Relaxed structures: PbTiO3/CaSnO3 on LaAl0.5Ga0.5O3(001)

Each layer is strained to the substrate's lattice, and an alloy is one ordered cell. In a superlattice, the layers' middles were held while the interfaces relaxed.

Bulk CaSnO3, strained in its (001) plane, started from a⁻a⁻c⁺ tilts (CaSnO3), relaxed in r2SCAN:
{"group": "Pnma", "cell": {"a": 5.436, "b": 8.083, "c": 5.436}, "sites": [["Ca", "4c", 0.0493, 0.75, 0.488], ["O", "4c", 0.0321, 0.25, 0.0977], ["O", "8d", 0.1949, 0.0537, 0.6933], ["Sn", "4a", 0, 0, 0]]}

Bulk CaSnO3, strained in its (001) plane, started from a⁻a⁻c⁻ tilts (CaSnO3), relaxed in r2SCAN:
{"group": "C2/c", "cell": {"a": 9.781, "b": 5.436, "c": 5.436, "beta": 123.3}, "sites": [["Ca", "4e", 0, 0.2575, 0.25], ["O", "4e", 0, 0.3202, 0.75], ["O", "8f", 0.2163, 0.0665, 0.6499], ["Sn", "4c", 0.25, 0.25, 0]]}

A superlattice of the two layers (11 Ca, 72 O, 13 Pb, 11 Sn and 13 Ti atoms), relaxed in r2SCAN:
120
Lattice="5.436 0 0 0 5.436 0 0 -0.0019 48.3995" pbc="T T T"
Sn 0.018 5.398 0.058
Ti 2.667 2.682 0.15
O 3.815 1.16 0.368
O 4.284 3.799 0.372
Ca 5.387 2.472 1.98
O 2.271 2.834 2.024
Ca 2.771 5.183 1.977
O 0.486 0.142 2.069
O 3.748 1.037 3.621
O 4.392 3.758 3.611
Sn 2.73 2.711 4.068
Sn 5.422 5.432 4.064
O 1.053 1.652 4.482
O 1.66 4.361 4.477
Ca 2.646 0.263 6.062
O 3.258 2.536 6.073
Ca 0.072 2.984 6.067
O 4.897 5.254 6.07
O 1.051 1.659 7.649
O 1.667 4.377 7.649
Sn 0 0 8.083
Sn 2.718 2.718 8.083
O 3.769 1.059 8.517
O 4.385 3.777 8.517
O 0.531 0.175 10.104
Ca 5.371 2.45 10.104
O 2.187 2.893 10.104
Ca 2.783 5.168 10.104
O 3.769 1.059 11.691
O 4.385 3.777 11.691
Sn 0 0 12.125
Sn 2.718 2.718 12.125
O 1.051 1.659 12.558
O 1.667 4.377 12.558
Ca 2.653 0.268 14.145
O 3.249 2.543 14.145
Ca 0.065 2.986 14.145
O 4.905 5.261 14.145
O 1.051 1.656 15.713
O 1.662 4.379 15.739
Sn 5.428 0.008 16.161
Sn 2.715 2.717 16.159
O 3.757 1.055 16.593
O 4.381 3.78 16.604
O 0.503 0.2 18.175
Ca 5.359 2.479 18.211
O 2.193 2.865 18.17
Ca 2.765 5.165 18.194
O 3.763 1.073 19.808
O 4.356 3.799 19.824
Sn 0.007 0.012 20.19
Sn 2.68 2.707 20.192
O 1.706 4.437 20.426
O 0.955 1.75 20.617
Pb 2.7 0.092 22.315
O 3.072 2.735 22.275
O 5.19 5.286 22.286
Ca 0.01 2.887 22.425
O 1.208 1.497 24.051
O 1.468 4.154 24.119
Ti 5.426 0.083 24.237
Ti 2.763 2.793 24.227
O 3.949 1.209 24.367
O 4.235 3.911 24.387
Pb 2.723 0.1 26.298
O 2.609 2.653 26.265
Pb 0.027 2.82 26.28
O 0.138 5.408 26.259
O 4.21 1.443 28.233
O 3.971 4.162 28.22
Ti 0.02 0.057 28.271
O 1.529 1.171 28.321
Ti 2.711 2.772 28.265
O 1.22 3.894 28.314
Pb 2.73 0.049 30.296
O 2.751 2.689 30.287
Pb 5.427 2.77 30.296
O 5.418 5.405 30.286
Ti 0 -0.001 32.294
O 3.923 1.205 32.294
O 1.205 1.512 32.294
Ti 2.718 2.717 32.294
O 4.231 3.923 32.294
O 1.513 4.23 32.294
O 0 -0.001 34.307
Pb 2.717 -0.001 34.307
Pb 0.001 2.717 34.307
O 2.718 2.717 34.307
Ti 0 -0.001 36.321
O 1.513 1.204 36.32
O 4.231 1.512 36.321
Ti 2.718 2.717 36.321
O 1.205 3.922 36.32
O 3.923 4.23 36.321
O 0 -0.001 38.334
Pb 2.719 -0.001 38.334
Pb -0.001 2.717 38.334
O 2.718 2.717 38.334
O 1.182 1.557 40.327
O 1.523 4.28 40.321
Ti 0.012 5.395 40.318
O 3.933 1.242 40.368
Ti 2.714 2.674 40.379
O 4.221 3.969 40.365
Pb 0.02 2.631 42.346
O 2.649 2.784 42.33
Pb 2.717 5.338 42.345
O 0.06 0.046 42.363
O 4.182 1.505 44.29
O 3.968 4.221 44.3
Ti 5.426 5.39 44.321
O 1.416 1.343 44.431
Ti 2.738 2.671 44.446
O 1.292 4.058 44.442
Pb 5.43 2.644 46.329
Pb 2.719 5.364 46.328
O 5.255 0.063 46.387
O 2.88 2.743 46.382
O 1.109 1.675 48.285
O 1.709 4.332 48.279
